Relaxed surfaces of LaNiGa2 (Cmcm)

Miller indices refer to the conventional cell with roughly a = 4.2 Å, b = 17.2 Å, c = 4.2 Å. A slab's termination, or an adsorbate's site, needn't be the most stable one. Unless it was free, the lattice is the bulk crystal's, which may come from another functional.

A (131) slab with N added as an adsorbate (Ga12La6NNi6), relaxed in RPBE with the first 13 atoms held:
25
Lattice="6.109 0 0 1.5099 9.988 0 0 0 22.6023" pbc="T T F"
Ni 5.354 4.615 7.057
Ga 7.006 8.792 7.061
La 2.237 5.74 7.238
Ga 3.842 2.774 7.439
Ga 0.765 2.775 7.464
Ga 5.256 6.96 7.495
La 3.84 9.914 7.646
Ni 5.346 0.961 8.088
Ni 2.328 3.35 9.332
Ga 3.782 7.47 9.629
La 5.382 4.472 9.815
Ga 0.75 1.491 10.043
Ga 3.872 1.491 10.06
La 6.868 8.522 10.318
Ga 2.349 5.473 10.479
Ni 3.799 9.637 10.668
Ni 5.389 1.803 12.051
N 3.769 4.932 12.115
La 2.391 3.061 12.452
Ga 6.88 6.098 12.569
Ga 0.927 0.118 12.686
Ga 3.745 0.107 12.657
La 3.884 7.059 12.898
Ga 5.404 3.987 13.028
Ni 6.909 8.4 13.047

A (131) slab with N added as an adsorbate (Ga12La6NNi6), relaxed in RPBE with the first 13 atoms held:
25
Lattice="6.109 0 0 1.5099 9.988 0 0 0 22.6023" pbc="T T F"
Ni 5.354 4.615 7.057
Ga 7.006 8.792 7.061
La 2.237 5.74 7.238
Ga 3.842 2.774 7.439
Ga 0.765 2.775 7.464
Ga 5.256 6.96 7.495
La 3.84 9.914 7.646
Ni 5.346 0.961 8.088
Ni 2.328 3.35 9.332
Ga 3.782 7.47 9.629
La 5.382 4.472 9.815
Ga 0.75 1.491 10.043
Ga 3.872 1.491 10.06
La 6.856 8.517 10.3
Ga 2.272 5.515 10.378
Ni 3.802 9.623 10.73
Ni 5.353 1.991 12.021
N 2.798 5.336 12.376
La 2.382 3.088 12.488
Ga 3.82 0.179 12.617
Ga 6.891 6.058 12.564
Ga 0.82 0.237 12.659
La 3.838 7.223 12.99
Ni 6.92 8.414 13.044
Ga 5.442 3.986 13.258
